Relaxed structures: GaAs/Al0.25Ga0.75As0.3125P0.6875 on GaAs(001)

Each layer is strained to the substrate's lattice, and an alloy is one quasirandom cell.

Bulk Al0.25Ga0.75As0.3125P0.6875, strained in its (001) plane (4 Al, 5 As, 12 Ga and 11 P atoms), relaxed in r2SCAN+rVV10:
32
Lattice="7.9917 0 0 0 7.9917 0 0 0 10.75" pbc="T T T"
Al 0.045 0.048 0.678
Ga 3.947 0.004 0.708
Ga 0 3.954 0.717
Ga 3.997 3.992 0.754
P 1.991 0.006 2.056
As 6 0.006 2.053
P 1.992 3.989 2.055
P 6.001 3.988 2.053
Ga 2 2.001 3.387
Al 5.991 2.046 3.404
Al 5.997 5.944 3.393
Ga 1.994 5.991 3.378
P 0 2.011 4.699
P 3.996 2.012 4.704
P 0 5.98 4.697
P 3.996 5.979 4.702
Ga 4.037 0.004 6.004
Ga 0.006 3.998 6.03
Ga 3.989 3.99 6.044
Ga 7.952 7.989 5.989
As 1.991 0.005 7.36
P 6.003 0.006 7.358
P 1.99 3.988 7.352
P 6.001 3.991 7.355
Al 6.04 2.003 8.694
Ga 1.954 2.052 8.721
Ga 1.994 5.937 8.688
Ga 5.998 5.99 8.661
P 0.001 2.013 10.077
As 3.996 2.013 10.07
As 0.001 5.983 10.084
As 3.995 5.979 10.077

A superlattice of the two layers (7 Al, 30 As, 41 Ga and 18 P atoms), relaxed in r2SCAN:
96
Lattice="7.9917 0 0 0 7.9917 0 0 0 33.0781" pbc="T T T"
Ga 0.005 -0.001 0.692
Ga 0.014 3.996 0.703
Ga 3.981 4 0.698
Ga 3.99 7.988 0.686
As 1.999 3.998 2.128
As 5.992 3.998 2.103
As 1.999 7.99 2.111
As 5.992 7.99 2.102
Ga 1.999 1.995 3.528
Ga 5.992 1.998 3.517
Ga 1.998 5.997 3.532
Ga 5.993 5.993 3.521
As 3.998 1.996 4.941
As 7.989 1.996 4.938
As 3.998 5.995 4.943
As 7.989 5.995 4.942
Ga 3.997 0 6.359
Ga 7.99 0.001 6.358
Ga 3.996 3.995 6.357
Ga 7.991 3.995 6.356
As 1.997 0 7.773
As 5.994 0 7.773
As 1.998 3.995 7.773
As 5.994 3.995 7.773
Ga 1.998 1.997 9.19
Ga 5.994 1.997 9.187
Ga 1.998 5.994 9.189
Ga 5.994 5.995 9.187
As 3.998 1.996 10.604
As 7.99 1.997 10.604
As 3.998 5.995 10.602
As 7.99 5.995 10.603
Ga 3.998 0 12.022
Ga 7.99 0 12.022
Ga 4.001 3.996 12.015
Ga 7.986 3.996 12.016
As 1.998 0 13.435
As 5.994 0 13.445
As 1.999 3.997 13.416
As 5.993 3.997 13.442
Ga 1.999 2.01 14.837
Ga 1.997 5.983 14.841
Ga 5.993 1.999 14.863
Ga 5.995 5.993 14.865
As 0.013 2.003 16.268
As 3.983 2.005 16.266
As 0.013 5.99 16.269
As 3.983 5.987 16.265
Al 0.046 0 17.672
Ga 3.947 -0.001 17.668
Ga 0.009 3.996 17.692
Ga 3.987 3.997 17.695
P 2 3.998 19.028
P 5.992 3.998 19.008
P 1.999 7.991 19.034
As 5.993 7.99 19.028
Ga 2.001 2.003 20.357
Al 5.991 2.051 20.366
Al 5.989 5.941 20.373
Ga 2.003 5.989 20.363
P 3.999 2.015 21.676
P 7.989 2.014 21.67
P 3.998 5.977 21.692
P 7.99 5.978 21.672
Ga 4.04 0.008 22.983
Ga 0.005 3.996 23.013
Ga 3.991 3.987 23.028
Ga 7.951 7.991 22.966
As 1.991 0.008 24.341
P 6.004 0.008 24.341
P 1.99 3.985 24.337
P 6.002 3.989 24.342
Ga 5.999 5.991 25.649
Al 6.04 2.002 25.681
Ga 1.953 2.051 25.714
Ga 1.994 5.937 25.673
As 3.999 2.013 27.062
P 7.989 2.014 27.069
As 0 5.982 27.075
As 3.996 5.978 27.068
Al 0.043 0.048 28.418
Ga 3.948 0.004 28.453
Ga 4.001 3.991 28.5
Ga 7.986 3.953 28.464
P 1.988 0.008 29.794
As 6.003 0.008 29.799
P 1.99 3.988 29.795
P 6.002 3.986 29.816
Ga 1.998 2.001 31.127
Ga 1.989 5.99 31.114
Al 5.992 2.037 31.168
Al 6.001 5.953 31.15
P 3.985 5.986 32.44
P 0.01 2.004 32.459
P 3.984 2.006 32.459
P 0.009 5.987 32.456
